Relaxed structures: Pa-3 PdAs2(100) on Cmcm CaAg(001)

3 cells of PdAs2(100) on 5 of CaAg(001), with [010] along [1-10]; the film is strained by +4.7% and −1.1% in the plane and −0.8% along its normal. The learned potential PET-MAD placed the film on the substrate, for up to three pairs of terminations. DFT then relaxed up to 6 Å on each side of the interface, with the rest of the substrate held and the rest of the film rigid, and the same atoms of each slab alone.

The interface (25 Ag, 48 As, 25 Ca and 24 Pd atoms), relaxed in r2SCAN+rVV10:
122
Lattice="-1.9897 5.638 0 -17.9075 -5.638 0 0 0 34.56" pbc="T T F"
Ag -15.916 -4.712 6.647
Ca -15.919 -1.54 6.622
Ca -11.939 -1.54 6.622
Ca -7.96 -1.54 6.622
Ag -13.926 0.926 6.647
Ag -9.947 0.926 6.647
Ag -5.968 0.926 6.647
Ag -1.988 0.926 6.647
Ca -5.97 4.098 6.622
Ca -1.991 4.098 6.622
Ca -17.907 -4.029 8.884
Ca -13.927 -4.029 8.884
Ag -17.909 -0.86 8.871
Ag -13.929 -0.86 8.871
Ag -9.95 -0.86 8.871
Ag -5.97 -0.86 8.871
Ca -11.938 1.609 8.884
Ca -7.958 1.609 8.884
Ca -3.979 1.609 8.884
Ag -3.981 4.778 8.871
Ag -15.918 -4.814 11.188
Ca -15.918 -1.6 11.188
Ca -11.938 -1.6 11.188
Ca -7.959 -1.6 11.188
Ag -13.928 0.824 11.188
Ag -9.949 0.824 11.188
Ag -5.969 0.824 11.188
Ag -1.99 0.824 11.188
Ca -5.969 4.038 11.188
Ca -1.99 4.038 11.188
Ca -17.924 -3.968 13.37
Ca -11.869 1.655 13.425
Ag -9.984 -0.777 13.542
Ag -6.012 -0.793 13.52
Ca -7.972 1.592 13.51
Ag -3.875 4.746 13.548
Ca -14.007 -3.882 13.562
Ag -17.911 -0.73 13.594
Ag -13.952 -0.683 13.555
Ca -3.949 1.525 13.628
Ag -13.751 1.139 15.641
Ca -8.024 -1.711 15.724
Ag -16.276 -4.579 15.756
Ag -1.694 0.763 15.765
Ca -6.006 3.992 15.766
Ca -11.979 -1.348 15.961
Ag -6.187 0.812 15.979
Ag -9.837 0.901 16.012
Ca -1.741 3.831 16.067
Ca -15.919 -0.893 16.165
As -3.764 0.782 17.676
As -15.623 -3.131 17.836
As -12.199 -3.552 17.936
As -6.128 -1.592 17.884
As -9.739 -1.112 17.907
As -0.232 0.311 17.944
Pd -11.718 2.105 18.438
Pd -13.711 -1.683 18.494
Pd -17.685 0.171 18.51
Pd -7.728 0.241 18.482
Pd -1.797 2.092 18.513
Pd -5.73 4.039 18.596
As -17.623 -2.228 19.001
As -5.683 1.597 19.027
As -9.236 2.16 18.974
As -3.276 4.01 19.03
As -11.7 -0.279 19.067
As -15.216 0.204 19.065
As -16.775 -5.069 20.811
As -10.804 -3.17 20.774
As -14.331 -2.649 20.824
As -8.36 -0.722 20.79
As -2.405 1.127 20.812
As -4.872 -1.279 20.856
Pd -16.825 -2.66 21.443
Pd -10.859 -0.762 21.444
Pd -4.894 1.127 21.444
Pd -8.882 2.972 21.432
Pd -14.83 1.071 21.457
Pd -2.893 4.839 21.454
As -13.338 -0.86 22.091
As -16.889 -0.251 22.099
As -7.375 1.05 22.08
As -10.924 1.65 22.078
As -1.402 2.907 22.079
As -4.955 3.532 22.09
As -12.34 -3.643 23.739
As -15.874 -3.069 23.732
As -6.371 -1.763 23.739
As -9.905 -1.19 23.732
As -0.402 0.116 23.739
As -3.936 0.689 23.732
Pd -13.83 -1.738 24.395
Pd -7.861 0.141 24.395
Pd -17.824 0.177 24.392
Pd -1.892 2.021 24.395
Pd -11.854 2.056 24.392
Pd -5.885 3.935 24.392
As -17.766 -2.231 25.035
As -11.797 -0.351 25.035
As -15.321 0.193 25.028
As -5.828 1.528 25.035
As -9.352 2.072 25.028
As -3.383 3.951 25.028
As -16.63 -5.02 26.814
As -10.661 -3.141 26.814
As -14.212 -2.557 26.835
As -4.692 -1.261 26.814
As -8.243 -0.678 26.835
As -2.274 1.201 26.835
Pd -14.699 1.103 27.247
Pd -8.73 2.983 27.247
Pd -2.76 4.862 27.247
Pd -16.727 -2.575 27.252
Pd -10.758 -0.695 27.252
Pd -4.789 1.184 27.252
As -13.134 -0.676 27.931
As -16.628 -0.234 27.938
As -7.165 1.203 27.931
As -10.659 1.645 27.938
As -1.196 3.082 27.931
As -4.69 3.524 27.938

The strained slab of Pa-3 PdAs2(100) alone (48 As and 24 Pd atoms), relaxed in r2SCAN+rVV10:
72
Lattice="-1.9897 5.638 0 -17.9075 -5.638 0 0 0 24" pbc="T T F"
As -17.967 -5.294 7.009
As -11.998 -3.415 7.009
As -15.476 -3.003 6.995
As -6.029 -1.535 7.009
As -9.507 -1.124 6.995
As -3.538 0.755 6.995
Pd -13.585 -1.635 7.725
Pd -7.615 0.244 7.725
Pd -17.583 0.278 7.716
Pd -1.646 2.123 7.725
Pd -11.614 2.158 7.716
Pd -5.645 4.037 7.716
As -17.488 -2.171 8.137
As -11.519 -0.291 8.137
As -15.09 0.331 8.117
As -5.55 1.588 8.137
As -9.121 2.21 8.117
As -3.152 4.09 8.117
As -16.785 -5.065 9.849
As -10.816 -3.186 9.849
As -4.846 -1.307 9.849
As -14.335 -2.623 9.856
As -8.366 -0.744 9.856
As -2.396 1.136 9.856
Pd -16.812 -2.635 10.519
Pd -10.843 -0.755 10.519
Pd -14.811 1.079 10.517
Pd -4.873 1.124 10.519
Pd -8.842 2.958 10.517
Pd -2.873 4.837 10.517
As -13.333 -0.835 11.161
As -16.883 -0.24 11.164
As -7.364 1.044 11.161
As -10.914 1.64 11.164
As -1.395 2.924 11.161
As -4.945 3.519 11.164
As -12.335 -3.64 12.825
As -15.868 -3.067 12.818
As -6.365 -1.761 12.825
As -9.899 -1.188 12.818
As -0.396 0.119 12.825
As -3.93 0.692 12.818
Pd -13.824 -1.735 13.481
Pd -7.855 0.144 13.481
Pd -17.818 0.179 13.478
Pd -1.886 2.023 13.481
Pd -11.849 2.059 13.478
Pd -5.879 3.938 13.478
As -17.76 -2.228 14.121
As -11.791 -0.349 14.121
As -15.315 0.195 14.114
As -5.822 1.531 14.121
As -9.346 2.075 14.114
As -3.377 3.954 14.114
As -16.624 -5.018 15.9
As -10.655 -3.138 15.9
As -14.207 -2.555 15.921
As -4.686 -1.259 15.9
As -8.238 -0.675 15.921
As -2.268 1.204 15.921
Pd -16.722 -2.572 16.338
Pd -10.753 -0.693 16.338
Pd -14.693 1.106 16.333
Pd -4.783 1.187 16.338
Pd -8.724 2.985 16.333
Pd -2.755 4.864 16.333
As -13.129 -0.674 17.017
As -16.622 -0.232 17.023
As -7.16 1.205 17.017
As -10.653 1.648 17.023
As -1.19 3.085 17.017
As -4.684 3.527 17.023
